Relaxed structures from a DFT study of Mg on Al's site at the antiphase boundary on (112) in NiAl (Pm-3m)

They can include metastable forms and reference structures, such as a clean host or a free molecule. Learned potentials proposed many of the starting structures, and made any amorphous part.

A guest at one site (Al83MgNi84), relaxed in r2SCAN:
168
Lattice="8.1003 0 0 0 9.9208 0 -2.0251 -2.4997 24.6949" pbc="T T T"
Al 2.025 0.835 0.507
Al 6.076 0.835 0.508
Ni 2.025 3.317 0.51
Ni 6.075 3.316 0.51
Al 2.025 5.796 0.508
Al 6.075 5.796 0.508
Ni 2.025 8.276 0.512
Ni 6.075 8.276 0.512
Ni 0 1.659 1.674
Ni 4.051 1.658 1.674
Al 0 4.14 1.675
Al 4.05 4.139 1.677
Ni 0 6.619 1.675
Ni 4.05 6.618 1.678
Al 0 9.1 1.676
Al 4.05 9.099 1.677
Ni 2.025 0.004 2.846
Ni 6.076 0.003 2.846
Al 2.026 2.484 2.843
Al 6.075 2.484 2.843
Ni 2.025 4.965 2.847
Ni 6.075 4.964 2.847
Al 2.025 7.443 2.846
Al 6.076 7.443 2.846
Al 0 0.831 4.012
Al 4.05 0.828 4.011
Ni 0 3.308 4.004
Ni 4.051 3.304 4.009
Al 0 5.791 4.016
Al 4.05 5.787 4.019
Ni 0 8.269 4.011
Ni 4.05 8.263 4.011
Ni 2.028 1.658 5.179
Ni 6.073 1.658 5.179
Al 2.026 4.14 5.18
Al 6.075 4.14 5.18
Ni 2.025 6.621 5.188
Ni 6.076 6.621 5.189
Al 2.025 9.099 5.178
Al 6.076 9.099 5.178
Ni 4.051 0.004 6.347
Al 0 2.489 6.342
Ni 0 0.013 6.35
Al 4.05 2.479 6.357
Ni 0 4.974 6.354
Ni 4.051 4.963 6.361
Al 0 7.445 6.357
Al 4.05 7.436 6.36
Al 2.028 0.833 7.514
Al 6.073 0.833 7.514
Ni 2.027 3.312 7.504
Ni 6.074 3.313 7.504
Al 2.027 5.792 7.524
Al 6.074 5.792 7.524
Ni 2.023 8.275 7.501
Ni 6.077 8.275 7.501
Al 4.051 -0.867 8.684
Al 0 -0.849 8.7
Ni 4.05 1.635 8.726
Ni 0 1.656 8.661
Al 0 4.11 8.694
Al 4.05 4.097 8.703
Ni 0 6.6 8.716
Ni 4.05 6.584 8.733
Ni 2.069 0.01 9.781
Ni 6.032 0.01 9.781
Al 2.016 2.535 9.837
Al 6.085 2.535 9.838
Ni 2.024 4.984 9.816
Ni 6.076 4.984 9.816
Al 2.019 7.503 9.836
Al 6.082 7.503 9.836
Al 4.05 0.65 10.991
Mg 0 0.69 11.011
Al 0 5.644 10.979
Al 4.05 5.613 10.99
Ni 4.051 3.125 11.102
Ni 0 3.237 11.095
Ni 0 8.048 11.118
Ni 4.05 8.079 11.083
Ni 2.065 -0.677 12.297
Ni 6.035 -0.676 12.297
Ni 2.041 4.31 12.282
Ni 6.06 4.31 12.282
Al 2.054 1.821 12.402
Al 6.046 1.821 12.402
Al 2.028 6.772 12.391
Al 6.072 6.772 12.392
Ni 0 2.434 13.549
Al 0 4.889 13.531
Al 0 -0.08 13.555
Al 4.05 -0.041 13.562
Ni 4.05 2.474 13.583
Al 4.05 4.913 13.552
Ni 0 7.406 13.57
Ni 4.05 7.433 13.56
Ni 2.022 0.846 14.657
Ni 6.078 0.846 14.657
Al 2.02 3.339 14.682
Al 6.079 3.339 14.682
Ni 2.022 5.806 14.651
Ni 6.078 5.806 14.652
Al 2.026 8.295 14.686
Al 6.074 8.295 14.686
Ni 0 -0.838 15.879
Ni 4.05 -0.833 15.881
Al 0 1.648 15.854
Al 4.05 1.65 15.862
Ni 0 4.123 15.868
Ni 4.05 4.127 15.876
Al 0 6.606 15.857
Al 4.05 6.611 15.854
Al 2.024 0 17.022
Al 6.076 0 17.022
Ni 2.022 2.474 17.023
Ni 6.077 2.474 17.023
Al 2.024 4.961 17.018
Al 6.076 4.961 17.018
Ni 2.024 7.434 17.025
Ni 6.075 7.434 17.025
Al 0 -1.658 18.2
Al 4.05 -1.658 18.199
Ni -0.001 0.823 18.192
Ni 4.05 0.823 18.192
Al 0 3.303 18.196
Al 4.05 3.303 18.197
Ni -0.001 5.783 18.192
Ni 4.05 5.783 18.188
Ni 2.025 -0.824 19.369
Ni 6.075 -0.823 19.369
Al 2.025 1.653 19.361
Al 6.075 1.653 19.361
Ni 2.024 4.137 19.367
Ni 6.076 4.138 19.367
Al 2.025 6.613 19.362
Al 6.075 6.613 19.362
Al 0 -0.001 20.532
Al 4.05 -0.001 20.532
Ni 0 2.478 20.529
Ni 4.05 2.478 20.529
Al 0 4.959 20.532
Al 4.05 4.959 20.531
Ni 0 7.438 20.531
Ni 4.05 7.438 20.531
Al 2.025 -1.658 21.7
Al 6.075 -1.658 21.7
Ni 2.025 0.823 21.7
Ni 6.075 0.824 21.7
Al 2.025 3.303 21.699
Al 6.075 3.303 21.699
Ni 2.025 5.784 21.701
Ni 6.075 5.784 21.7
Ni 0 -0.834 22.864
Ni 4.05 -0.834 22.866
Al 0 1.647 22.868
Al 4.05 1.646 22.868
Ni 0 4.126 22.865
Ni 4.05 4.126 22.865
Al 0 6.606 22.869
Al 4.05 6.606 22.869
Al 2.025 -0.009 24.035
Al 6.075 -0.009 24.035
Ni 2.025 2.471 24.035
Ni 6.075 2.471 24.034
Al 2.025 4.951 24.037
Al 6.075 4.952 24.036
Ni 2.025 7.431 24.036
Ni 6.075 7.432 24.036

A guest at one site (Al83MgNi84), relaxed in r2SCAN:
168
Lattice="8.1003 0 0 0 9.9208 0 -2.0251 -2.4997 24.6949" pbc="T T T"
Al 2.025 0.833 0.506
Al 6.075 0.833 0.507
Ni 2.025 3.315 0.509
Ni 6.075 3.314 0.509
Al 2.025 5.795 0.505
Al 6.075 5.794 0.507
Ni 2.025 8.274 0.509
Ni 6.075 8.273 0.511
Ni 0.001 1.655 1.674
Ni 4.05 1.655 1.674
Al 0 4.137 1.674
Al 4.051 4.137 1.674
Ni 0 6.616 1.674
Ni 4.05 6.616 1.675
Al 0 9.097 1.676
Al 4.05 9.096 1.676
Ni 2.025 0.004 2.845
Ni 6.075 -0.002 2.847
Al 2.025 2.482 2.84
Al 6.076 2.479 2.841
Ni 2.025 4.963 2.84
Ni 6.075 4.96 2.847
Al 2.025 7.442 2.843
Al 6.076 7.438 2.846
Al 0 0.825 4.011
Al 4.051 0.825 4.011
Ni 0 3.301 4.005
Ni 4.051 3.301 4.005
Al 0 5.786 4.014
Al 4.051 5.785 4.014
Ni 0.001 8.263 4.01
Ni 4.05 8.263 4.01
Ni 2.025 1.657 5.177
Ni 6.076 1.65 5.178
Al 2.025 4.141 5.167
Al 6.076 4.131 5.178
Ni 2.026 6.621 5.182
Ni 6.076 6.609 5.189
Al 2.026 9.099 5.176
Al 6.076 9.089 5.179
Ni 0.003 0 6.347
Ni 4.048 0 6.348
Al 0.001 2.475 6.352
Al 4.05 2.475 6.352
Ni 0.001 4.959 6.352
Ni 4.05 4.959 6.352
Al 0 7.433 6.356
Al 4.05 7.433 6.356
Al 2.025 0.838 7.527
Al 6.075 0.809 7.505
Ni 2.025 3.329 7.458
Ni 6.076 3.299 7.5
Al 2.025 5.794 7.514
Al 6.075 5.772 7.527
Ni 6.076 8.249 7.506
Ni 2.025 8.281 7.494
Al 0 -0.861 8.691
Al 4.051 -0.861 8.692
Ni -0.038 1.617 8.689
Ni 4.088 1.617 8.689
Al 0.004 4.102 8.701
Al 4.047 4.102 8.701
Ni -0.005 6.593 8.723
Ni 4.055 6.592 8.723
Ni 2.025 -0.024 9.808
Ni 6.076 -0.007 9.802
Al 6.075 2.507 9.816
Ni 6.076 4.953 9.826
Ni 2.025 5.089 9.813
Al 2.025 7.511 9.831
Al 6.076 7.479 9.831
Mg 2.025 2.563 9.886
Al -0.005 0.677 10.976
Al 4.055 0.676 10.976
Al -0.007 5.626 10.991
Al 4.058 5.625 10.991
Ni -0.011 8.105 11.098
Ni 4.061 8.104 11.099
Ni -0.107 3.156 11.156
Ni 4.156 3.155 11.156
Ni 2.025 -0.651 12.271
Ni 6.075 -0.625 12.274
Ni 2.025 4.292 12.272
Ni 6.074 4.369 12.315
Al 2.026 1.806 12.433
Al 6.075 1.847 12.394
Al 2.025 6.774 12.38
Al 6.075 6.81 12.395
Al 0 -0.057 13.538
Al 4.05 -0.056 13.539
Al 0.007 4.902 13.547
Al 4.042 4.903 13.548
Ni 0.003 2.454 13.588
Ni 4.047 2.455 13.59
Ni 0.006 7.416 13.565
Ni 4.044 7.417 13.565
Ni 6.075 0.855 14.648
Ni 2.025 5.812 14.649
Ni 2.025 0.839 14.668
Al 2.025 3.34 14.692
Al 6.075 3.348 14.688
Ni 6.075 5.819 14.654
Al 2.025 8.298 14.677
Al 6.075 8.308 14.678
Ni 0.003 -0.831 15.871
Ni 4.047 -0.831 15.871
Al -0.001 1.65 15.865
Al 4.051 1.65 15.865
Ni 0.001 4.13 15.88
Ni 4.048 4.13 15.88
Al 0.001 6.613 15.855
Al 4.049 6.613 15.855
Al 2.025 0.001 17.025
Al 6.075 0.003 17.017
Ni 2.024 2.477 17.031
Ni 6.075 2.478 17.027
Al 2.025 4.964 17.021
Al 6.075 4.965 17.019
Ni 2.025 7.436 17.021
Ni 6.075 7.437 17.014
Al -0.001 -1.656 18.195
Al 4.051 -1.656 18.195
Ni -0.002 0.824 18.195
Ni 4.051 0.824 18.195
Al -0.001 3.305 18.2
Al 4.05 3.305 18.201
Ni 0 5.785 18.19
Ni 4.049 5.784 18.19
Ni 2.025 -0.824 19.367
Ni 6.075 -0.822 19.365
Al 2.025 1.653 19.364
Al 6.075 1.654 19.363
Ni 2.025 4.138 19.368
Ni 6.075 4.139 19.367
Al 2.025 6.615 19.361
Al 6.075 6.616 19.358
Al -0.001 -0.002 20.532
Al 4.05 -0.002 20.532
Ni 0 2.479 20.531
Ni 4.05 2.478 20.531
Al -0.001 4.96 20.531
Al 4.05 4.96 20.531
Ni -0.001 7.439 20.527
Ni 4.05 7.439 20.528
Al 2.025 -1.658 21.699
Al 6.075 -1.657 21.698
Ni 2.025 0.823 21.701
Ni 6.075 0.824 21.702
Al 2.025 3.303 21.7
Al 6.075 3.304 21.699
Ni 2.025 5.783 21.699
Ni 6.075 5.785 21.698
Ni 0 -0.835 22.865
Ni 4.051 -0.835 22.865
Al 0 1.645 22.868
Al 4.05 1.645 22.868
Ni 0 4.125 22.863
Ni 4.05 4.125 22.864
Al 0 6.606 22.867
Al 4.05 6.606 22.868
Al 2.025 -0.011 24.035
Al 6.075 -0.011 24.035
Ni 2.025 2.469 24.034
Ni 6.075 2.47 24.034
Al 2.025 4.95 24.035
Al 6.075 4.95 24.034
Ni 2.025 7.429 24.035
Ni 6.075 7.43 24.034

A guest at one site (Al83MgNi84), relaxed in r2SCAN:
168
Lattice="8.1003 0 0 0 9.9208 0 -2.0251 -2.4997 24.6949" pbc="T T T"
Al 2.026 0.835 0.505
Al 6.075 0.835 0.504
Ni 2.025 3.316 0.51
Ni 6.075 3.316 0.51
Al 2.025 5.795 0.508
Al 6.075 5.795 0.507
Ni 2.024 8.276 0.509
Ni 6.076 8.276 0.509
Ni 0 1.662 1.669
Ni 4.05 1.658 1.676
Al 0 4.142 1.676
Al 4.05 4.139 1.678
Ni 0 6.622 1.675
Ni 4.051 6.619 1.676
Al 0 9.102 1.673
Al 4.05 9.1 1.671
Ni 2.028 0.006 2.842
Ni 6.073 0.006 2.842
Al 2.025 2.486 2.844
Al 6.076 2.486 2.844
Ni 2.025 4.967 2.85
Ni 6.076 4.968 2.85
Al 2.024 7.446 2.843
Al 6.077 7.446 2.843
Al 0 0.84 3.999
Al 4.05 0.83 4.015
Ni 0 3.314 4.011
Ni 4.051 3.303 4.014
Al 0 5.796 4.017
Al 4.05 5.788 4.014
Ni 0 8.274 4.007
Ni 4.05 8.267 4
Ni 2.027 1.662 5.186
Ni 6.074 1.663 5.186
Al 2.025 4.142 5.183
Al 6.076 4.142 5.183
Ni 2.026 6.621 5.182
Ni 6.076 6.621 5.182
Al 2.026 9.104 5.176
Al 6.075 9.105 5.176
Ni 0 0.037 6.293
Al 4.05 7.436 6.342
Ni 4.051 0.01 6.354
Al 0 2.49 6.362
Al 4.051 2.481 6.365
Ni 0 4.977 6.357
Ni 4.051 4.964 6.356
Al 0 7.452 6.361
Al 2.023 0.839 7.529
Al 6.078 0.84 7.529
Ni 2.029 3.326 7.51
Ni 6.072 3.326 7.51
Al 2.026 5.803 7.524
Al 6.075 5.803 7.524
Ni 2.079 8.263 7.479
Ni 6.022 8.264 7.479
Mg 0 -0.84 8.693
Al 4.05 -0.832 8.707
Ni 0 1.705 8.733
Ni 4.05 1.66 8.735
Al 0 4.12 8.704
Al 4.05 4.125 8.703
Ni 0 6.554 8.729
Ni 4.05 6.617 8.726
Al 2.026 2.569 9.844
Al 6.075 2.569 9.844
Ni 2.033 5.011 9.819
Ni 6.068 5.011 9.818
Al 2.023 7.526 9.842
Al 6.078 7.526 9.842
Ni 2.07 0.079 9.853
Ni 6.031 0.08 9.852
Al 0 0.67 10.99
Al 4.05 0.699 11.015
Al 0 5.625 10.99
Al 4.05 5.656 10.992
Ni 0 3.14 11.12
Ni 4.05 3.168 11.107
Ni 4.05 8.122 11.107
Ni 0 8.073 11.168
Ni 2.022 -0.653 12.279
Ni 6.078 -0.653 12.279
Ni 2.022 4.311 12.274
Ni 6.078 4.311 12.274
Al 2.016 1.817 12.39
Al 6.084 1.817 12.389
Al 2.014 6.779 12.393
Al 6.086 6.779 12.393
Al 0 -0.077 13.542
Al 4.05 -0.081 13.544
Al 0 4.886 13.541
Al 4.05 4.882 13.534
Ni 0 2.438 13.573
Ni 4.05 2.429 13.556
Ni 0 7.396 13.597
Ni 4.05 7.392 13.558
Ni 2.026 0.835 14.65
Ni 6.074 0.835 14.649
Ni 2.027 5.793 14.649
Ni 6.073 5.793 14.65
Al 2.027 3.325 14.676
Al 6.073 3.326 14.676
Al 2.028 8.286 14.681
Al 6.072 8.286 14.681
Ni 0 -0.849 15.873
Ni 4.05 -0.846 15.873
Al 0 1.633 15.856
Al 4.05 1.637 15.851
Ni 0 4.109 15.869
Ni 4.05 4.116 15.866
Al 0 6.592 15.864
Al 4.05 6.597 15.852
Al 2.025 -0.01 17.016
Al 6.075 -0.01 17.016
Ni 2.026 2.463 17.018
Ni 6.074 2.463 17.018
Al 2.025 4.949 17.016
Al 6.075 4.949 17.016
Ni 2.027 7.423 17.022
Ni 6.072 7.423 17.021
Al 0 -1.669 18.196
Al 4.05 -1.666 18.195
Ni 0 0.811 18.189
Ni 4.05 0.815 18.188
Al 0 3.292 18.194
Al 4.05 3.295 18.192
Ni 0 5.771 18.191
Ni 4.05 5.775 18.188
Ni 2.025 -0.831 19.365
Ni 6.075 -0.831 19.365
Al 2.025 1.646 19.358
Al 6.075 1.646 19.357
Ni 2.025 4.129 19.364
Ni 6.075 4.129 19.364
Al 2.025 6.605 19.359
Al 6.075 6.605 19.359
Al 0 -0.008 20.529
Al 4.05 -0.007 20.528
Ni 0 2.47 20.527
Ni 4.05 2.472 20.525
Al 0 4.951 20.53
Al 4.05 4.953 20.529
Ni 0 7.431 20.528
Ni 4.05 7.433 20.527
Al 2.025 -1.663 21.697
Al 6.075 -1.663 21.697
Ni 2.025 0.818 21.697
Ni 6.075 0.818 21.697
Al 2.025 3.297 21.698
Al 6.075 3.298 21.697
Ni 2.025 5.778 21.699
Ni 6.075 5.779 21.698
Ni 0 -0.839 22.862
Ni 4.05 -0.838 22.861
Al 0 1.642 22.867
Al 4.05 1.643 22.866
Ni 0 4.121 22.864
Ni 4.051 4.122 22.863
Al 0 6.602 22.866
Al 4.05 6.603 22.866
Al 2.025 -0.011 24.034
Al 6.075 -0.01 24.032
Ni 2.025 2.468 24.036
Ni 6.075 2.469 24.033
Al 2.025 4.948 24.034
Al 6.075 4.949 24.034
Ni 2.025 7.429 24.032
Ni 6.075 7.43 24.032

A guest at one site (Al83MgNi84), relaxed in r2SCAN:
168
Lattice="8.1003 0 0 0 9.9208 0 -2.0251 -2.4997 24.6949" pbc="T T T"
Mg 2.025 0.837 0.509
Al 6.075 0.837 0.509
Ni 6.075 3.32 0.518
Ni 2.025 3.379 0.514
Al 2.025 5.797 0.509
Al 6.075 5.797 0.509
Ni 2.025 8.216 0.511
Ni 6.075 8.276 0.508
Ni -0.051 1.686 1.712
Ni 4.102 1.686 1.712
Al 0 4.148 1.683
Al 4.051 4.148 1.683
Ni -0.004 6.627 1.68
Ni 4.055 6.627 1.68
Al 0.003 9.109 1.678
Al 4.047 9.109 1.678
Al 2.026 2.488 2.849
Al 6.076 7.462 2.847
Ni 2.025 -0.01 2.916
Ni 6.075 0.02 2.857
Al 6.076 2.507 2.868
Ni 2.025 4.973 2.858
Ni 6.076 4.987 2.853
Al 2.026 7.451 2.852
Al 0 0.84 4.028
Al 4.05 0.84 4.028
Ni 0.001 3.32 4.022
Ni 4.05 3.319 4.022
Al 0 5.803 4.022
Al 4.05 5.803 4.022
Ni -0.001 8.279 4.019
Ni 4.052 8.278 4.019
Ni 2.026 1.668 5.2
Ni 6.076 1.674 5.202
Al 2.026 4.148 5.188
Al 6.076 4.156 5.189
Ni 2.026 6.625 5.195
Ni 6.076 6.638 5.189
Al 2.026 9.104 5.205
Al 6.076 9.114 5.189
Ni -0.002 0.022 6.369
Ni 4.053 0.022 6.369
Al 0.001 2.495 6.37
Al 4.05 2.495 6.37
Ni 0.001 4.98 6.361
Ni 4.05 4.98 6.36
Al 0 7.455 6.368
Al 4.051 7.454 6.368
Al 2.025 0.846 7.533
Al 6.075 0.85 7.533
Ni 2.026 3.328 7.513
Ni 6.076 3.333 7.512
Al 2.025 5.806 7.53
Al 6.075 5.811 7.527
Ni 2.026 8.287 7.52
Ni 6.076 8.294 7.513
Al 0 -0.841 8.708
Al 4.051 -0.841 8.708
Ni 0.001 1.651 8.736
Ni 4.05 1.651 8.736
Al 0.001 4.12 8.705
Al 4.05 4.12 8.705
Ni 0.001 6.612 8.735
Ni 4.05 6.612 8.735
Ni 2.025 0.048 9.82
Ni 6.075 0.049 9.819
Al 2.026 2.561 9.843
Al 6.076 2.562 9.842
Ni 2.025 5.008 9.819
Ni 6.075 5.01 9.814
Al 2.025 7.52 9.846
Al 6.076 7.521 9.842
Al -0.001 0.671 10.992
Al 4.051 0.671 10.992
Al -0.001 5.631 10.991
Al 4.051 5.631 10.992
Ni 0 3.14 11.107
Ni 4.05 3.14 11.108
Ni -0.001 8.1 11.11
Ni 4.051 8.099 11.11
Ni 2.025 -0.657 12.272
Ni 6.075 -0.654 12.27
Ni 2.025 4.303 12.271
Ni 6.075 4.306 12.269
Al 2.025 1.812 12.387
Al 6.075 1.814 12.386
Al 2.025 6.772 12.388
Al 6.075 6.775 12.387
Al 0 -0.078 13.535
Al 4.05 -0.079 13.535
Al 0 4.883 13.535
Al 4.05 4.882 13.536
Ni 0 2.435 13.56
Ni 4.05 2.434 13.561
Ni 0 7.395 13.563
Ni 4.05 7.394 13.563
Ni 2.025 0.831 14.643
Ni 6.075 0.833 14.642
Ni 2.025 5.791 14.645
Ni 6.075 5.792 14.644
Al 2.025 3.323 14.673
Al 6.075 3.324 14.672
Al 2.025 8.283 14.673
Al 6.075 8.284 14.672
Al 0 1.635 15.846
Al 4.05 1.634 15.849
Al 0 6.595 15.849
Al 4.05 6.593 15.849
Ni 0 -0.848 15.863
Ni 4.05 -0.849 15.863
Ni 0 4.112 15.864
Ni 4.05 4.11 15.866
Al 2.025 -0.012 17.008
Al 6.074 -0.012 17.008
Ni 2.024 2.461 17.013
Ni 6.075 2.461 17.013
Al 2.025 4.947 17.012
Al 6.075 4.947 17.011
Ni 2.024 7.421 17.013
Ni 6.075 7.421 17.013
Al 0 -1.667 18.185
Al 4.05 -1.67 18.185
Ni -0.001 0.814 18.177
Ni 4.05 0.81 18.183
Al -0.001 3.293 18.189
Al 4.05 3.29 18.191
Ni -0.001 5.775 18.184
Ni 4.05 5.77 18.185
Ni 2.027 -0.835 19.354
Ni 6.073 -0.834 19.354
Al 2.025 1.643 19.353
Al 6.075 1.643 19.353
Ni 2.024 4.128 19.363
Ni 6.075 4.128 19.362
Al 2.024 6.603 19.352
Al 6.075 6.603 19.351
Al 0 -0.003 20.508
Al 4.05 -0.013 20.524
Ni 0 2.475 20.522
Ni 4.05 2.462 20.527
Al 4.05 4.944 20.524
Al 0 4.953 20.525
Ni 0 7.432 20.516
Ni 4.05 7.426 20.514
Al 2.025 -1.667 21.689
Al 6.075 -1.667 21.689
Ni 2.026 0.813 21.693
Ni 6.073 0.813 21.692
Al 2.025 3.291 21.695
Al 6.075 3.291 21.695
Ni 2.024 5.772 21.69
Ni 6.075 5.772 21.69
Ni 0 -0.819 22.797
Al 4.05 6.585 22.847
Ni 4.05 -0.848 22.857
Al 0 1.641 22.864
Al 4.05 1.63 22.868
Ni 0 4.12 22.857
Ni 4.05 4.105 22.861
Al 0 6.604 22.866
Al 2.022 -0.016 24.036
Al 6.078 -0.016 24.036
Ni 2.029 2.466 24.034
Ni 6.071 2.466 24.034
Al 2.026 4.945 24.032
Al 6.074 4.945 24.032
Ni 2.076 7.406 24.001
Ni 6.024 7.406 24.001

A guest at one site (Al83MgNi84), relaxed in r2SCAN:
168
Lattice="8.1003 0 0 0 9.9208 0 -2.0251 -2.4997 24.6949" pbc="T T T"
Al 2.028 0.844 0.509
Al 6.073 0.844 0.509
Ni 1.974 3.343 0.547
Ni 6.126 3.343 0.547
Al 2.025 5.803 0.513
Al 6.076 5.803 0.513
Ni 2.02 8.283 0.514
Ni 6.08 8.283 0.514
Ni 4.051 1.643 1.745
Ni 0 1.673 1.686
Al 4.05 4.142 1.68
Al 0 4.162 1.7
Ni 0 6.64 1.681
Ni 4.051 6.626 1.685
Al 0 9.117 1.678
Al 4.05 9.106 1.683
Ni 2.024 0.016 2.856
Ni 6.077 0.016 2.856
Al 2.026 2.494 2.857
Al 6.076 2.494 2.857
Ni 2.026 4.978 2.859
Ni 6.075 4.978 2.859
Al 2.026 7.456 2.851
Al 6.076 7.456 2.851
Al 0 0.842 4.025
Al 4.05 0.832 4.04
Ni 0.001 3.318 4.027
Ni 4.051 3.312 4.024
Al 0 5.805 4.024
Al 4.05 5.797 4.023
Ni 0 8.282 4.013
Ni 4.051 8.27 4.018
Ni 2.023 1.672 5.199
Ni 6.078 1.672 5.199
Al 2.026 4.151 5.19
Al 6.075 4.151 5.19
Ni 2.026 6.63 5.191
Ni 6.075 6.63 5.191
Al 2.026 9.111 5.19
Al 6.076 9.111 5.189
Ni 0.001 0.022 6.364
Ni 4.051 0.018 6.37
Al 0 2.495 6.371
Al 4.051 2.493 6.371
Ni 0.001 4.982 6.362
Ni 4.051 4.978 6.363
Al 0 7.456 6.365
Al 4.051 7.453 6.367
Al 2.025 0.847 7.531
Al 6.076 0.848 7.531
Ni 2.026 3.331 7.514
Ni 6.075 3.332 7.514
Al 2.025 5.809 7.528
Al 6.076 5.809 7.528
Ni 2.026 8.291 7.514
Ni 6.076 8.291 7.514
Al 0 -0.841 8.705
Al 4.051 -0.842 8.707
Ni 4.05 1.65 8.736
Ni 0 1.651 8.736
Al 0 4.12 8.705
Al 4.051 4.119 8.705
Ni 0 6.612 8.732
Ni 4.05 6.611 8.735
Ni 2.025 0.048 9.819
Ni 6.076 0.048 9.818
Al 2.025 2.561 9.842
Al 6.076 2.561 9.842
Ni 2.025 5.009 9.815
Ni 6.075 5.009 9.815
Al 2.025 7.521 9.842
Al 6.076 7.521 9.843
Al 0 0.67 10.991
Al 4.05 0.67 10.992
Al 0 5.63 10.99
Al 4.05 5.63 10.991
Ni 0 3.139 11.107
Ni 4.05 3.138 11.106
Ni 0 8.099 11.109
Ni 4.05 8.099 11.109
Ni 2.025 -0.657 12.271
Ni 6.075 -0.657 12.27
Ni 2.025 4.303 12.268
Ni 6.075 4.303 12.268
Al 2.025 1.811 12.385
Al 6.075 1.812 12.386
Al 2.025 6.772 12.386
Al 6.075 6.772 12.387
Al -0.001 -0.08 13.534
Al 4.05 -0.08 13.535
Al -0.001 4.881 13.534
Al 4.05 4.881 13.534
Ni 0 2.433 13.559
Ni 4.05 2.433 13.558
Ni 0 7.393 13.562
Ni 4.05 7.393 13.562
Ni 2.025 0.831 14.641
Ni 6.075 0.83 14.641
Ni 2.025 5.791 14.642
Ni 6.075 5.79 14.644
Al 2.025 3.323 14.669
Al 6.075 3.322 14.672
Al 2.025 8.283 14.672
Al 6.075 8.282 14.672
Al -0.001 1.633 15.846
Al 4.05 1.634 15.845
Al 0 6.593 15.849
Al 4.05 6.593 15.849
Ni 0 -0.85 15.863
Ni 4.049 -0.85 15.863
Ni 0 4.111 15.863
Ni 4.05 4.111 15.863
Al 2.025 -0.011 17.006
Al 6.075 -0.014 17.006
Ni 2.025 2.463 17.007
Ni 6.075 2.459 17.013
Al 2.025 4.949 17.01
Al 6.075 4.945 17.012
Ni 2.024 7.424 17.014
Ni 6.075 7.419 17.015
Al 0 -1.67 18.186
Al 4.049 -1.67 18.187
Ni -0.003 0.809 18.178
Ni 4.052 0.809 18.178
Al -0.001 3.291 18.187
Al 4.05 3.291 18.187
Ni 0 5.772 18.186
Ni 4.049 5.772 18.186
Al 2.025 1.65 19.337
Ni 2.024 -0.831 19.353
Ni 6.075 -0.837 19.35
Al 6.075 1.64 19.352
Ni 2.025 4.132 19.359
Ni 6.075 4.12 19.364
Al 2.025 6.605 19.354
Al 6.075 6.597 19.353
Al -0.001 -0.013 20.52
Al 4.05 -0.012 20.52
Ni -0.002 2.465 20.521
Ni 4.051 2.465 20.521
Al -0.001 4.946 20.526
Al 4.05 4.946 20.526
Ni 0 7.424 20.518
Ni 4.049 7.424 20.518
Ni 2.024 0.838 21.632
Al 2.025 -1.661 21.697
Al 6.075 -1.68 21.677
Ni 6.075 0.808 21.691
Al 2.025 3.296 21.694
Al 6.075 3.285 21.699
Ni 2.025 5.776 21.691
Ni 6.075 5.761 21.696
Ni -0.051 -0.862 22.83
Ni 4.101 -0.862 22.829
Al 0.003 1.638 22.868
Al 4.047 1.637 22.868
Ni -0.005 4.119 22.862
Ni 4.055 4.119 22.862
Al -0.001 6.599 22.864
Al 4.05 6.599 22.864
Mg 2.025 -0.009 24.036
Al 6.075 -0.009 24.036
Ni 2.025 2.533 24.037
Ni 6.075 2.473 24.041
Al 2.025 4.951 24.036
Al 6.075 4.951 24.036
Ni 2.025 7.37 24.035
Ni 6.075 7.429 24.03
